Relaxed crystal structures

Hf36In18CN18 (Cm), no spin, relaxed in r2SCAN:
{"group": "Cm", "cell": {"a": 16.845, "b": 9.725, "c": 14.894, "beta": 90.01}, "sites": [["Hf", "2a", 0, 0, 0], ["Hf", "2a", 0.0004, 0, 0.326], ["Hf", "2a", 0.11, 0, 0.8294], ["Hf", "2a", 0.1144, 0, 0.4917], ["Hf", "2a", 0.3335, 0, 0.9977], ["Hf", "2a", 0.3336, 0, 0.3264], ["Hf", "2a", 0.4438, 0, 0.8294], ["Hf", "2a", 0.4449, 0, 0.4946], ["Hf", "2a", 0.6669, 0, 0.3266], ["Hf", "2a", 0.6673, 0, 0.9968], ["Hf", "2a", 0.7773, 0, 0.8297], ["Hf", "2a", 0.7786, 0, 0.4951], ["Hf", "4b", 0.0009, 0.3338, 0.3259], ["Hf", "4b", 0.1111, 0.3327, 0.4953], ["Hf", "4b", 0.1121, 0.334, 0.8295], ["Hf", "4b", 0.1669, 0.1677, 0.3261], ["Hf", "4b", 0.1679, 0.1669, 0.9974], ["Hf", "4b", 0.2781, 0.1656, 0.8291], ["Hf", "4b", 0.2781, 0.1669, 0.4943], ["Hf", "4b", 0.3331, 0.3324, 0.9977], ["Hf", "4b", 0.3332, 0.3339, 0.3262], ["Hf", "4b", 0.4433, 0.3288, 0.4918], ["Hf", "4b", 0.4455, 0.3358, 0.8299], ["Hf", "4b", 0.4997, 0.1659, 0.9975], ["In", "2a", 0.0003, 0, 0.6332], ["In", "2a", 0.1118, 0, 0.1621], ["In", "2a", 0.3335, 0, 0.6607], ["In", "2a", 0.4448, 0, 0.1621], ["In", "2a", 0.6671, 0, 0.6614], ["In", "2a", 0.778, 0, 0.1621], ["In", "4b", 0, 0.335, 0.661], ["In", "4b", 0.1115, 0.3338, 0.1617], ["In", "4b", 0.168, 0.1668, 0.6604], ["In", "4b", 0.278, 0.1669, 0.1622], ["In", "4b", 0.3329, 0.3322, 0.6608], ["In", "4b", 0.4445, 0.3333, 0.1625], ["C", "2a", 0.5555, 0, 0.913], ["N", "2a", 0.0002, 0, 0.7689], ["N", "2a", 0.2235, 0, 0.4088], ["N", "2a", 0.2238, 0, 0.9141], ["N", "2a", 0.5561, 0, 0.4109], ["N", "2a", 0.8892, 0, 0.4099], ["N", "2a", 0.889, 0, 0.9141], ["N", "4b", 0.0559, 0.1658, 0.9141], ["N", "4b", 0.0559, 0.1668, 0.4099], ["N", "4b", 0.2223, 0.3338, 0.4109], ["N", "4b", 0.2231, 0.3326, 0.9131], ["N", "4b", 0.388, 0.165, 0.914], ["N", "4b", 0.3888, 0.1651, 0.4088]]}

Hf36In18BN18 (Cm), no spin, relaxed in r2SCAN:
{"group": "Cm", "cell": {"a": 16.872, "b": 9.741, "c": 14.897, "beta": 90.01}, "sites": [["Hf", "2a", 0, 0, 0], ["Hf", "2a", 0.0008, 0, 0.3259], ["Hf", "2a", 0.1104, 0, 0.8287], ["Hf", "2a", 0.1148, 0, 0.491], ["Hf", "2a", 0.3338, 0, 0.9972], ["Hf", "2a", 0.334, 0, 0.3262], ["Hf", "2a", 0.4422, 0, 0.8287], ["Hf", "2a", 0.4452, 0, 0.4945], ["Hf", "2a", 0.6671, 0, 0.3261], ["Hf", "2a", 0.6694, 0, 0.9972], ["Hf", "2a", 0.7777, 0, 0.8298], ["Hf", "2a", 0.7789, 0, 0.4947], ["Hf", "4b", 0.0013, 0.3339, 0.3256], ["Hf", "4b", 0.1114, 0.333, 0.495], ["Hf", "4b", 0.1135, 0.3313, 0.8287], ["Hf", "4b", 0.1672, 0.1678, 0.3259], ["Hf", "4b", 0.168, 0.1672, 0.9967], ["Hf", "4b", 0.2782, 0.165, 0.8289], ["Hf", "4b", 0.2785, 0.1669, 0.4939], ["Hf", "4b", 0.3337, 0.3329, 0.9974], ["Hf", "4b", 0.3334, 0.3338, 0.3262], ["Hf", "4b", 0.4436, 0.3287, 0.4913], ["Hf", "4b", 0.446, 0.3359, 0.8299], ["Hf", "4b", 0.4992, 0.1687, 0.9977], ["In", "2a", 0.0008, 0, 0.6328], ["In", "2a", 0.1123, 0, 0.1619], ["In", "2a", 0.3335, 0, 0.66], ["In", "2a", 0.4453, 0, 0.1617], ["In", "2a", 0.6675, 0, 0.6611], ["In", "2a", 0.7788, 0, 0.1623], ["In", "4b", 0.0004, 0.3352, 0.6608], ["In", "4b", 0.1117, 0.3335, 0.1613], ["In", "4b", 0.1687, 0.1665, 0.6595], ["In", "4b", 0.2782, 0.167, 0.1619], ["In", "4b", 0.3331, 0.3321, 0.6606], ["In", "4b", 0.4446, 0.3335, 0.1628], ["B", "2a", 0.5559, 0, 0.9126], ["N", "2a", 0.0004, 0, 0.7685], ["N", "2a", 0.2239, 0, 0.4085], ["N", "2a", 0.2239, 0, 0.9146], ["N", "2a", 0.5564, 0, 0.4106], ["N", "2a", 0.8895, 0, 0.4097], ["N", "2a", 0.8893, 0, 0.9135], ["N", "4b", 0.0563, 0.1642, 0.9139], ["N", "4b", 0.0562, 0.167, 0.4097], ["N", "4b", 0.2226, 0.3339, 0.4106], ["N", "4b", 0.2241, 0.332, 0.9129], ["N", "4b", 0.3876, 0.1656, 0.9139], ["N", "4b", 0.3892, 0.1649, 0.4085]]}

Hf2InN (P63/mmc), relaxed in LDA:
{"group": "P6_3/mmc", "cell": {"a": 3.186, "c": 14.539}, "sites": [["Hf", "4f", "1/3", "2/3", 0.5845], ["In", "2c", "1/3", "2/3", 0.25], ["N", "2a", 0, 0, 0]]}
